Relaxed structures from a DFT study of a Si dangling bond (backed by one Ge, one O and one Si) near the interface of HfO2/SiO2 on Si0.5Ge0.5(001) strained to Si

They can include metastable forms and reference structures, such as a clean host or a free molecule. Learned potentials proposed many of the starting structures, and made any amorphous part.

A reaction's end (Ge40H5Hf33O131Si82, net moment 1 μB), relaxed in r2SCAN:
291
Lattice="10.8885 0 0 0 10.8885 0 1.0953 -0.3708 38.3968" pbc="T T T"
O 2.85 2.734 -0.003
O 8.316 8.109 0.046
Si 9.464 9.259 0.133
Si 4.037 3.848 0.155
Si 1.974 7.04 0.233
Si 4.041 9.423 0.218
Si 1.597 1.726 0.262
Si 7.215 6.954 0.339
Si 7.488 1.794 0.419
Si 9.123 3.603 0.427
Si 0.208 8.095 1.429
Si 2.836 0.077 1.485
Si 5.65 2.737 1.534
Ge 5.606 8.213 1.524
Si 8.479 0.031 1.563
Si 3.029 5.475 1.568
Ge 0.076 2.783 1.669
Si 8.312 5.396 1.671
Si 4.258 1.366 2.899
Si 9.767 6.776 2.923
Ge 1.545 9.502 2.875
Ge 7.02 9.588 2.935
Ge 1.557 4.184 2.968
Ge 4.319 6.826 3.018
Ge 9.755 1.304 3.101
Ge 6.933 4.074 3.057
Si 5.589 0.011 4.336
Si 2.921 2.732 4.293
Si 2.927 8.21 4.348
Si 8.392 8.156 4.283
Si 8.362 2.72 4.414
Si 0.173 5.477 4.397
Ge 0.262 10.824 4.444
Ge 5.637 5.47 4.486
Ge 1.57 6.834 5.746
Ge 6.982 1.343 5.755
Ge 1.622 1.398 5.789
Ge 4.195 4.075 5.789
Si 9.731 4.082 5.78
Ge 7.074 6.859 5.806
Si 4.282 9.537 5.764
Ge 9.68 9.488 5.782
Si 2.962 0.01 7.176
Si 8.361 0.011 7.173
Ge 5.623 2.724 7.184
Si 11.065 2.713 7.176
Si 8.399 5.435 7.182
Si 2.903 5.491 7.181
Si 5.636 8.186 7.178
Ge 11.078 8.151 7.211
Si 9.709 1.347 8.565
Ge 4.273 1.367 8.625
Ge 1.564 4.096 8.553
Ge 7.011 4.101 8.592
Si 4.287 6.806 8.552
Ge 9.686 6.799 8.633
Ge 7.035 9.53 8.586
Ge 1.572 9.566 8.582
Si 2.968 8.184 9.931
Ge 5.687 0.012 10.04
Si 11.001 -0.048 9.977
Si 8.357 2.684 9.97
Si 2.954 2.801 9.988
Si 5.598 5.444 9.97
Ge 11.075 5.425 10.029
Si 8.39 8.206 10.06
Ge 1.545 1.368 11.216
Ge 1.636 6.827 11.33
Si 4.332 4.094 11.434
Ge 9.63 4.063 11.405
Ge 6.952 6.812 11.362
Ge 4.301 9.508 11.408
Ge 7.073 1.353 11.499
Si 9.779 9.462 11.485
Si 2.936 0.109 12.629
Ge 11.052 2.628 12.705
Si 2.986 5.497 12.784
Si 8.255 5.453 12.783
Si 8.391 -0.102 12.91
Si 5.649 2.728 12.885
Ge 5.666 8.164 12.918
Si 0.422 7.934 13.098
Ge 1.534 4.103 13.989
H 1.334 7.001 13.952
Ge 1.639 9.701 14.067
Si 4.234 1.334 14.16
Si 9.557 6.804 14.166
Ge 9.73 1.295 14.257
Ge 6.952 4.138 14.326
Ge 4.154 6.9 14.368
Ge 7.029 9.535 14.474
Si 10.845 5.255 15.298
Si 2.612 2.549 15.371
Si 0.533 0.237 15.542
Si 8.703 2.994 15.504
Si 5.071 10.475 15.53
Si 3.266 8.845 15.559
Si 5.786 5.786 15.659
Si 8.196 7.829 15.792
O 1.531 1.464 15.954
O 9.849 4.094 15.965
O 6.964 6.814 16.128
O 0.788 6.162 16.381
O 3.077 3.34 16.721
O 8.166 2.219 16.837
H 5.354 0.091 16.905
O 11.204 10.29 16.939
H 1.351 5.712 17.017
O 2.514 8.724 17.041
O 5.083 5.389 17.073
O 8.922 8.046 17.257
Si 1.278 9.371 17.892
Si 7.878 2.716 18.349
Si 2.61 3.363 18.273
O 6.51 3.577 18.26
O 1.103 4.03 18.377
O 9.983 5.889 18.422
Si 5.32 4.646 18.477
Si 9.787 7.492 18.525
O 11.223 8.238 18.558
O 9.27 3.422 18.84
O 2.658 1.873 18.864
O 3.841 4.17 18.983
Si 10.518 4.473 19.005
O 1.936 10.246 19.086
O 7.456 1.492 19.289
O 5.927 5.594 19.64
Si 2.065 0.767 19.869
O 8.996 7.785 19.949
O 0.577 1.321 20.241
O 6.68 10.076 20.316
Si 7.545 0.55 20.586
O 10.784 4.674 20.574
O 9.143 0.269 20.771
Si 6.404 5.196 21.141
O 2.952 0.613 21.205
Si 10.398 1.048 21.398
O 7.852 4.535 21.386
Si 9.206 8.007 21.545
Hf 6.016 8.806 21.646
O 5.308 4.159 21.778
O 6.407 6.668 21.846
O 10.384 8.957 21.915
O 7.09 1.221 21.976
O 3.276 5.764 21.992
Hf 9.732 4.47 22.166
O 4.164 8.239 22.212
O 10.032 2.422 22.255
O 9.33 6.586 22.386
O 7.874 8.585 22.391
O 2.867 3.154 22.506
Si 3.91 4.373 22.527
O 1.566 7.699 22.48
O 11.056 0.286 22.67
Si 3.031 7.191 22.699
O 5.407 10.287 22.906
Hf 3.165 1.043 23.122
O 11.31 4.826 23.478
Hf 0.708 9.238 23.452
O 2.6 9.963 23.614
Hf 7.605 6.651 23.664
Hf 6.595 0.857 23.865
O 4.92 1.968 23.916
O 1.604 1.819 24.065
O 6.492 5.019 24.145
O 3.859 4.611 24.183
Hf 10.45 1.542 24.296
O 8.423 1.986 24.343
O 8.879 4.874 24.278
O 3.365 7.215 24.375
O 5.9 7.626 24.368
Hf 1.863 3.834 24.501
Hf 4.454 9.202 24.453
O 11.483 7.831 24.989
Hf 10.452 6.036 25.067
O 8.757 7.46 25.117
O 10.653 10.6 25.063
O 6.239 10.153 25.219
Hf 7.52 3.613 25.339
Hf 5.061 5.932 25.31
O 3.734 0.342 25.384
O 11.016 3.083 25.587
O 1.401 5.484 25.8
O 6.596 1.676 25.878
Hf 4.561 2.204 26.052
O 2.735 3.014 26.226
O 5.607 4.018 26.255
Hf 2.177 7.322 26.337
O 3.736 8.778 26.357
O 6.723 6.274 26.648
O 3.782 6.03 26.835
O 9.808 5.996 26.939
O 8.62 9.772 26.851
Hf 6.835 -0.244 27.084
Hf 8.318 7.59 27.112
Hf 10.54 10.42 27.116
O 1.473 0.777 27.172
O 8.017 3.759 27.231
O 1.3 9.121 27.196
Hf 3.038 10.477 27.231
O 9.943 1.454 27.354
Hf 0.959 2.717 27.483
O 4.711 0.888 27.679
O 6.514 8.814 27.88
Hf 6.53 4.916 28.216
O 9.992 7.947 28.348
O 1.966 6.906 28.398
O 7.288 1.132 28.517
O 10.41 3.914 28.528
O 2.261 3.793 28.643
Hf 8.897 2.495 28.701
O 4.926 3.664 28.773
Hf 3.398 5.473 28.816
O 8.041 6.173 28.875
Hf 9.973 5.854 29.078
O 5.245 6.385 29.172
O 2.789 9.723 29.192
O 10.64 10.335 29.2
Hf 0.853 8.512 29.304
Hf 5.62 1.88 29.528
O 0.947 1.867 29.669
O 7.319 3.469 29.726
Hf 5.788 8.324 29.711
O 5.434 10.48 29.982
O 3.752 1.505 30.219
O 11.089 6.935 30.439
Hf 2.38 2.967 30.521
O 9.3 1.881 30.595
O 2.932 5.111 30.703
O 7.404 8.198 30.69
Hf 3.631 10.36 30.842
Hf 10.921 0.49 30.908
O 9.556 4.667 31.058
O 4.423 8.465 31.207
O 0.936 9.359 31.212
O 5.87 2.506 31.56
Hf 7.949 3.242 31.717
O 1.968 0.854 31.922
O 1.076 3.688 31.968
Si 10.596 4.5 32.274
Si 7.731 8.4 32.259
O 3.52 3.376 32.394
O 7.096 4.926 32.396
O 9.191 7.839 32.528
Hf 11.183 7.865 32.466
O 9.9 0.091 32.597
O 2.412 7.21 32.58
O 7.48 9.949 32.626
Si 4.851 2.599 32.836
Hf 2.532 5.181 32.778
O 7.822 1.702 32.947
O 11.253 5.809 32.944
O 3.235 9.834 33.016
O 6.519 7.588 33.076
Si 8.425 0.242 33.238
O 4.283 1.113 33.204
Si 2.77 0.471 33.309
O 4.744 5.939 33.26
Hf 4.076 7.947 33.277
O 9.779 3.574 33.369
Si 6.394 5.934 33.411
O 5.458 3.318 34.169
O 11.215 8.716 34.257
O 1.944 0.77 34.626
O 2.458 5.19 34.739
O 7.204 5.835 34.825
O 8.279 0.058 34.86
Si 10 3.425 35.032
O 3.437 7.608 35.135
O 11.524 2.871 35.378
O 3.502 2.537 35.645
O 8.801 2.505 35.567
O 9.665 4.909 35.563
O 9.278 7.461 35.566
Si 5.129 2.793 35.695
Si 10.777 8.131 35.688
O 6.209 1.56 35.828
Si 1.974 1.948 35.752
Si 8.512 6.048 35.778
Si 2.462 6.444 35.758
Si 7.822 1.235 35.868
O 11.843 6.97 36.049
O 5.465 3.788 36.946
O 10.837 9.209 36.935
O 1.886 1.245 37.21
O 2.889 5.871 37.22
O 7.91 5.948 37.283
O 8.156 0.771 37.368
H 5.742 9.601 37.372
H 10.695 3.65 37.492
O 4.018 7.931 38.197

A reaction's end (Ge40H5Hf33O131Si82, net moment 1 μB), relaxed in r2SCAN:
291
Lattice="10.8885 0 0 0 10.8885 0 1.0953 -0.3708 38.3968" pbc="T T T"
O 2.834 2.739 0.017
O 8.297 8.117 0.061
Si 9.451 9.261 0.142
Si 4.024 3.849 0.167
Si 1.96 7.043 0.245
Si 4.024 9.429 0.236
Si 1.583 1.729 0.276
Si 7.201 6.956 0.349
Si 7.475 1.797 0.432
Si 9.107 3.608 0.442
Si 0.191 8.096 1.443
Si 2.82 0.083 1.503
Si 5.635 2.739 1.548
Ge 5.59 8.214 1.537
Si 8.467 0.034 1.575
Si 3.016 5.479 1.583
Ge 0.06 2.787 1.683
Si 8.295 5.401 1.687
Si 4.241 1.373 2.918
Si 9.748 6.782 2.943
Ge 1.526 9.507 2.892
Ge 7.003 9.594 2.948
Ge 1.539 4.189 2.984
Ge 4.304 6.832 3.037
Ge 9.737 1.31 3.116
Ge 6.915 4.08 3.072
Si 2.902 2.738 4.312
Si 8.371 8.163 4.302
Si 5.571 0.016 4.351
Si 8.344 2.726 4.426
Si 0.156 5.484 4.415
Si 2.908 8.216 4.363
Ge 5.621 5.477 4.504
Ge 0.243 10.831 4.459
Ge 1.6 1.404 5.811
Ge 6.964 1.35 5.77
Ge 4.175 4.084 5.808
Si 9.707 4.09 5.797
Ge 1.556 6.841 5.768
Ge 7.053 6.87 5.832
Si 4.258 9.546 5.782
Ge 9.66 9.496 5.799
Si 2.939 0.016 7.199
Si 8.34 0.018 7.182
Ge 5.604 2.733 7.193
Si 11.044 2.727 7.193
Si 8.381 5.445 7.204
Si 2.885 5.496 7.202
Si 5.602 8.193 7.197
Ge 11.06 8.16 7.223
Ge 4.253 1.38 8.64
Si 9.683 1.362 8.577
Ge 1.538 4.11 8.58
Ge 6.985 4.112 8.611
Si 4.259 6.813 8.588
Ge 7.008 9.537 8.593
Ge 1.554 9.562 8.611
Ge 9.685 6.8 8.655
Ge 5.667 0.028 10.04
Si 10.991 -0.012 9.977
Si 8.335 2.703 9.981
Si 2.93 2.809 9.999
Si 5.581 5.454 10.001
Si 2.933 8.174 9.978
Si 8.344 8.192 10.039
Ge 11.067 5.437 10.069
Ge 1.533 1.381 11.251
Ge 9.613 4.071 11.428
Ge 6.96 6.802 11.401
Ge 1.578 6.859 11.432
Ge 4.288 9.518 11.408
Si 9.674 9.536 11.447
Ge 7.024 1.397 11.502
Si 4.278 4.121 11.454
Si 2.912 0.085 12.644
Ge 11.04 2.656 12.732
Si 2.96 5.521 12.83
Si 8.287 5.463 12.841
Si 11.045 8.189 12.815
Si 8.327 -0.051 12.906
Si 5.606 2.754 12.879
Ge 5.659 8.178 12.909
Ge 1.606 9.615 14.045
Si 4.234 1.312 14.148
Ge 1.547 4.101 14.058
Si 9.687 6.821 14.181
Ge 9.735 1.274 14.251
Ge 6.939 4.117 14.336
Ge 4.196 6.889 14.377
Ge 7.025 9.529 14.473
Si 2.643 2.51 15.373
Si 10.867 5.222 15.4
Si 0.539 0.199 15.523
Si 8.667 2.937 15.492
Si 3.257 8.798 15.531
Si 5.047 10.443 15.511
Si 5.825 5.79 15.663
Si 8.252 7.842 15.766
O 1.555 1.417 15.921
O 9.77 4.084 15.922
O 7.032 6.806 16.097
O 3.133 3.281 16.72
O 8.182 2.163 16.847
H 5.286 0.032 16.908
O 11.214 10.288 16.939
O 2.507 8.701 17.015
O 5.101 5.482 17.097
O 8.942 8.075 17.249
Si 1.305 9.387 17.889
O 6.53 3.609 18.147
Si 7.9 2.754 18.328
Si 2.629 3.346 18.26
O 10.121 5.919 18.264
O 1.118 3.974 18.364
Si 5.325 4.628 18.44
Si 9.828 7.499 18.498
O 11.25 8.258 18.553
O 9.277 3.501 18.772
O 2.71 1.868 18.876
H 5.673 8.566 18.868
O 3.859 4.168 18.962
Si 10.562 4.504 18.951
O 1.984 10.255 19.068
O 7.457 1.622 19.356
H 5.518 7.092 19.488
O 5.945 5.55 19.639
O 5.328 8.064 19.615
Si 2.106 0.766 19.88
O 9.024 7.719 19.918
O 0.619 1.32 20.243
O 6.704 10.199 20.331
O 10.759 4.749 20.524
Si 7.572 0.642 20.626
O 9.167 0.33 20.751
O 2.98 0.592 21.216
Si 6.41 5.155 21.175
Si 10.431 1.07 21.398
O 7.862 4.507 21.379
Si 9.197 7.993 21.521
Hf 5.974 8.818 21.545
O 5.3 4.117 21.767
O 6.375 6.631 21.852
O 10.371 8.948 21.897
O 7.14 1.294 22.025
O 3.315 5.771 21.996
Hf 9.758 4.489 22.154
O 10.078 2.447 22.251
O 4.189 8.25 22.348
O 7.835 8.564 22.306
O 9.32 6.585 22.378
O 2.86 3.148 22.502
Si 3.91 4.358 22.534
O 1.583 7.698 22.474
O 11.051 0.281 22.67
Si 3.038 7.177 22.736
O 5.353 10.346 22.883
Hf 3.192 1.019 23.142
Hf 0.701 9.229 23.447
O 11.327 4.835 23.468
O 2.576 9.963 23.638
Hf 7.59 6.653 23.659
Hf 6.578 0.857 23.872
O 4.921 1.996 23.934
O 1.616 1.806 24.072
O 6.498 5.01 24.144
O 3.861 4.597 24.186
Hf 10.458 1.535 24.303
O 8.887 4.868 24.261
O 8.44 1.983 24.362
O 3.351 7.176 24.407
O 5.907 7.603 24.411
Hf 4.476 9.184 24.427
Hf 1.866 3.821 24.505
O 11.482 7.819 24.982
Hf 10.45 6.027 25.07
O 8.753 7.452 25.113
O 10.652 10.588 25.063
O 6.26 10.131 25.198
Hf 7.534 3.606 25.339
Hf 5.064 5.914 25.326
O 3.753 0.345 25.381
O 11.02 3.081 25.588
O 1.396 5.474 25.807
O 6.599 1.661 25.883
Hf 4.565 2.204 26.068
O 2.736 3.012 26.235
O 5.618 4.009 26.259
Hf 2.18 7.312 26.336
O 3.733 8.773 26.341
O 6.729 6.257 26.662
O 3.784 6.017 26.848
O 9.799 5.984 26.939
O 8.623 9.759 26.856
Hf 6.837 -0.255 27.073
Hf 8.318 7.578 27.113
Hf 10.543 10.41 27.116
O 1.476 0.768 27.168
O 8.02 3.744 27.236
O 1.298 9.109 27.196
Hf 3.043 10.464 27.219
O 9.948 1.445 27.355
Hf 0.961 2.709 27.487
O 4.714 0.87 27.685
O 6.508 8.807 27.881
Hf 6.532 4.901 28.225
O 9.994 7.932 28.35
O 1.969 6.897 28.406
O 7.29 1.114 28.517
O 10.41 3.902 28.532
Hf 8.897 2.479 28.702
O 2.261 3.784 28.653
O 4.928 3.642 28.771
Hf 3.398 5.465 28.825
O 8.044 6.159 28.886
Hf 9.974 5.844 29.082
O 5.248 6.372 29.182
O 2.793 9.712 29.186
O 10.64 10.325 29.202
Hf 0.855 8.501 29.304
Hf 5.621 1.858 29.534
O 0.948 1.855 29.674
O 7.32 3.452 29.732
Hf 5.786 8.317 29.714
O 5.431 10.474 29.996
O 3.75 1.494 30.227
O 11.088 6.928 30.445
Hf 2.38 2.958 30.53
O 9.3 1.868 30.6
O 2.932 5.101 30.714
O 7.402 8.197 30.693
Hf 3.621 10.349 30.842
Hf 10.92 0.48 30.911
O 9.556 4.655 31.066
O 4.418 8.455 31.211
O 0.946 9.351 31.214
O 5.87 2.495 31.57
Hf 7.949 3.231 31.72
O 1.967 0.848 31.931
O 1.075 3.679 31.978
Si 10.596 4.493 32.282
Si 7.73 8.393 32.263
O 3.519 3.367 32.404
O 7.095 4.915 32.405
O 9.191 7.832 32.53
Hf 11.183 7.858 32.467
O 9.901 0.079 32.603
O 2.411 7.202 32.589
O 7.481 9.94 32.639
Si 4.851 2.59 32.845
Hf 2.531 5.173 32.786
O 7.826 1.694 32.955
O 11.252 5.803 32.951
O 3.233 9.827 33.023
O 6.519 7.578 33.078
Si 8.428 0.234 33.247
O 4.282 1.108 33.222
Si 2.769 0.465 33.317
O 4.743 5.932 33.268
Hf 4.075 7.941 33.279
O 9.78 3.569 33.381
Si 6.393 5.926 33.416
O 5.455 3.312 34.18
O 11.211 8.709 34.263
O 1.942 0.765 34.636
O 2.456 5.186 34.75
O 7.201 5.83 34.833
O 8.28 0.055 34.872
Si 9.997 3.422 35.042
O 3.437 7.605 35.142
O 11.52 2.866 35.393
O 8.798 2.502 35.58
O 9.662 4.905 35.577
O 9.275 7.456 35.577
O 3.499 2.53 35.66
Si 5.125 2.788 35.705
Si 10.774 8.127 35.694
O 6.207 1.557 35.839
Si 1.97 1.941 35.761
Si 8.508 6.044 35.787
Si 2.461 6.442 35.765
Si 7.82 1.232 35.877
O 11.843 6.97 36.06
O 10.829 9.205 36.945
O 5.457 3.783 36.96
O 1.878 1.241 37.222
O 2.885 5.874 37.232
O 7.903 5.947 37.294
O 8.15 0.772 37.381
H 5.726 9.609 37.392
H 10.681 3.656 37.508
O 3.997 7.941 38.217

A reaction's end (Ge40H5Hf33O131Si82, net moment 1 μB), relaxed in r2SCAN:
291
Lattice="10.8885 0 0 0 10.8885 0 1.0953 -0.3708 38.3968" pbc="T T T"
O 2.834 2.745 0.004
O 8.298 8.121 0.051
Si 9.449 9.267 0.139
Si 4.022 3.857 0.161
Si 1.957 7.047 0.241
Si 4.022 9.432 0.226
Si 1.583 1.734 0.269
Si 7.2 6.962 0.344
Si 7.473 1.804 0.428
Si 9.107 3.614 0.435
Si 0.189 8.103 1.438
Si 2.819 0.087 1.494
Si 5.633 2.746 1.542
Ge 5.588 8.22 1.529
Si 8.464 0.039 1.57
Si 3.013 5.483 1.577
Ge 0.06 2.791 1.675
Si 8.295 5.406 1.68
Si 4.239 1.378 2.907
Si 9.747 6.788 2.934
Ge 1.524 9.514 2.884
Ge 7 9.598 2.94
Ge 1.538 4.193 2.975
Ge 4.302 6.836 3.026
Ge 9.735 1.316 3.108
Ge 6.913 4.088 3.064
Si 5.569 0.023 4.341
Si 2.9 2.74 4.303
Si 8.367 8.167 4.295
Si 8.341 2.732 4.421
Si 0.154 5.487 4.405
Si 2.905 8.22 4.355
Ge 5.618 5.484 4.499
Ge 0.241 10.838 4.455
Ge 1.597 1.412 5.805
Ge 6.963 1.352 5.761
Ge 4.176 4.083 5.796
Si 9.706 4.099 5.785
Ge 1.553 6.841 5.756
Ge 7.048 6.878 5.826
Ge 9.66 9.497 5.789
Si 4.254 9.552 5.767
Si 2.936 0.017 7.189
Si 8.34 0.021 7.181
Ge 5.601 2.731 7.192
Si 11.035 2.734 7.187
Si 2.885 5.496 7.193
Si 8.379 5.451 7.194
Si 5.596 8.209 7.191
Ge 11.057 8.16 7.219
Ge 4.26 1.361 8.632
Si 9.678 1.369 8.571
Ge 1.537 4.111 8.567
Ge 6.998 4.105 8.594
Si 4.256 6.82 8.569
Ge 9.678 6.806 8.648
Ge 7.003 9.549 8.593
Ge 1.553 9.562 8.598
Si 10.991 -0.008 9.964
Si 8.299 2.672 9.991
Si 2.933 2.799 9.985
Si 5.589 5.457 9.963
Si 2.93 8.175 9.972
Si 8.338 8.205 10.048
Ge 5.693 0.061 10.081
Ge 11.071 5.444 10.062
Ge 1.551 1.355 11.243
Si 4.269 4.149 11.393
Ge 9.619 4.05 11.385
Ge 6.95 6.799 11.384
Ge 1.556 6.884 11.428
Ge 4.302 9.504 11.396
Si 9.647 9.585 11.444
Ge 6.924 1.504 11.587
Si 2.922 0.051 12.656
Ge 11.034 2.619 12.703
Si 2.947 5.515 12.798
Si 8.306 5.457 12.793
Si 11.018 8.224 12.812
Si 8.282 -0.002 12.913
Ge 5.655 8.158 12.921
Si 5.344 3.005 13.209
Ge 1.573 4.033 13.985
H 4.373 3.893 14.081
Si 9.669 6.816 14.136
Ge 1.621 9.584 14.066
Si 4.215 1.214 14.222
Ge 9.746 1.262 14.262
Ge 7.07 4.15 14.37
Ge 4.203 6.827 14.37
Ge 7.044 9.514 14.469
Si 10.941 5.244 15.282
Si 2.615 2.462 15.394
Si 0.536 0.166 15.545
Si 8.794 2.993 15.523
Si 3.261 8.727 15.557
Si 5.058 10.358 15.551
Si 5.881 5.775 15.672
Si 8.272 7.834 15.783
O 1.485 1.423 15.981
O 9.917 4.127 15.973
O 7.016 6.858 16.132
O 0.888 6.191 16.33
O 3.076 3.295 16.721
H 5.303 -0.042 16.94
O 8.243 2.227 16.855
O 11.208 10.225 16.945
H 1.443 5.768 16.992
O 2.521 8.663 17.047
O 5.141 5.4 17.076
O 8.987 8.052 17.254
Si 1.303 9.336 17.903
Si 2.636 3.347 18.277
O 6.551 3.573 18.256
Si 7.92 2.717 18.361
O 1.135 4.024 18.393
O 10.028 5.882 18.396
Si 5.358 4.64 18.473
Si 9.821 7.481 18.534
O 11.26 8.216 18.606
O 2.688 1.868 18.889
O 9.303 3.425 18.869
O 3.876 4.16 18.964
Si 10.554 4.476 19.013
O 1.978 10.235 19.07
O 7.485 1.489 19.293
O 5.953 5.581 19.648
Si 2.087 0.748 19.873
O 9.014 7.758 19.952
O 0.592 1.288 20.236
O 6.692 10.072 20.318
Si 7.559 0.545 20.589
O 10.807 4.7 20.583
O 9.154 0.256 20.783
O 2.962 0.59 21.216
Si 6.418 5.186 21.151
Si 10.414 1.035 21.399
O 7.866 4.527 21.4
Si 9.222 7.995 21.547
Hf 6.029 8.799 21.647
O 5.32 4.149 21.785
O 6.417 6.659 21.853
O 10.398 8.948 21.915
O 7.099 1.218 21.977
O 3.29 5.755 21.998
O 10.054 2.415 22.248
Hf 9.75 4.464 22.169
O 4.177 8.231 22.216
O 9.346 6.579 22.396
O 7.888 8.575 22.388
O 2.879 3.144 22.51
Si 3.921 4.363 22.534
O 1.58 7.691 22.485
O 11.071 0.278 22.675
Si 3.044 7.182 22.704
O 5.423 10.277 22.909
Hf 3.174 1.035 23.13
O 11.322 4.819 23.485
Hf 0.72 9.229 23.455
O 2.612 9.953 23.622
Hf 7.617 6.643 23.668
Hf 6.606 0.852 23.867
O 4.931 1.961 23.918
O 1.615 1.813 24.072
O 3.87 4.601 24.19
O 6.503 5.013 24.153
Hf 10.461 1.536 24.298
O 8.434 1.981 24.341
O 8.891 4.867 24.282
O 3.378 7.207 24.38
O 5.912 7.62 24.375
Hf 1.874 3.828 24.509
Hf 4.467 9.194 24.457
O 11.493 7.825 24.993
Hf 10.461 6.03 25.073
O 8.765 7.455 25.122
O 10.661 10.596 25.068
O 6.246 10.15 25.224
Hf 7.532 3.608 25.345
Hf 5.071 5.927 25.316
O 3.741 0.34 25.387
O 11.024 3.076 25.593
O 1.41 5.479 25.806
O 6.608 1.673 25.88
Hf 4.571 2.201 26.055
O 2.744 3.009 26.234
O 5.618 4.013 26.262
Hf 2.187 7.317 26.342
O 3.744 8.774 26.361
O 6.73 6.273 26.655
O 3.791 6.026 26.84
O 9.816 5.992 26.945
O 8.628 9.768 26.856
Hf 6.844 -0.245 27.089
Hf 8.326 7.587 27.117
Hf 10.547 10.417 27.121
O 1.48 0.774 27.178
O 8.025 3.757 27.237
O 1.308 9.118 27.2
Hf 3.045 10.474 27.233
O 9.949 1.45 27.361
Hf 0.965 2.713 27.489
O 4.718 0.887 27.683
O 6.519 8.814 27.887
Hf 6.536 4.914 28.222
O 1.974 6.904 28.403
O 10 7.945 28.352
O 7.292 1.131 28.523
O 10.416 3.911 28.534
O 2.266 3.79 28.649
Hf 8.903 2.492 28.707
O 4.931 3.664 28.78
Hf 3.405 5.47 28.822
O 8.049 6.171 28.88
Hf 9.98 5.852 29.083
O 5.251 6.384 29.179
O 2.795 9.721 29.196
O 10.645 10.333 29.205
Hf 0.86 8.51 29.309
Hf 5.624 1.879 29.534
O 0.949 1.865 29.674
O 7.324 3.467 29.732
Hf 5.79 8.325 29.716
O 5.436 10.483 29.989
O 3.754 1.506 30.224
O 11.094 6.935 30.444
Hf 2.381 2.967 30.528
O 9.303 1.88 30.602
O 2.933 5.111 30.709
O 7.406 8.2 30.695
Hf 3.633 10.361 30.847
Hf 10.924 0.488 30.914
O 9.558 4.667 31.062
O 4.425 8.466 31.214
O 0.941 9.359 31.217
O 5.871 2.507 31.567
Hf 7.951 3.242 31.722
O 1.97 0.856 31.927
O 1.076 3.688 31.975
Si 10.597 4.502 32.28
Si 7.732 8.4 32.264
O 3.52 3.377 32.399
O 7.095 4.926 32.4
O 9.192 7.837 32.531
Hf 11.184 7.867 32.471
O 9.901 0.09 32.603
O 2.413 7.211 32.586
O 7.482 9.948 32.635
Si 4.852 2.601 32.842
Hf 2.533 5.183 32.784
O 11.253 5.81 32.949
O 7.824 1.701 32.952
O 3.236 9.836 33.023
O 6.519 7.588 33.08
Si 8.427 0.242 33.245
O 4.284 1.116 33.212
Si 2.771 0.473 33.315
O 4.743 5.94 33.264
Hf 4.076 7.949 33.282
O 9.777 3.577 33.374
Si 6.393 5.934 33.414
O 5.455 3.322 34.175
O 11.211 8.72 34.261
O 1.941 0.774 34.63
O 2.456 5.194 34.745
O 7.2 5.836 34.83
O 8.277 0.062 34.869
Si 9.995 3.429 35.038
O 3.436 7.61 35.141
O 11.519 2.874 35.385
O 3.497 2.54 35.65
O 8.795 2.51 35.572
O 9.662 4.913 35.568
O 9.273 7.464 35.57
Si 5.124 2.797 35.701
Si 10.771 8.136 35.692
O 6.204 1.565 35.833
Si 1.969 1.951 35.757
Si 8.508 6.051 35.783
Si 2.458 6.448 35.763
Si 7.817 1.24 35.874
O 11.839 6.976 36.052
O 10.828 9.213 36.941
O 5.456 3.793 36.953
O 1.878 1.249 37.215
O 2.88 5.877 37.228
O 7.903 5.953 37.288
O 8.147 0.78 37.376
H 5.721 9.61 37.379
H 10.677 3.662 37.499
O 3.995 7.942 38.206
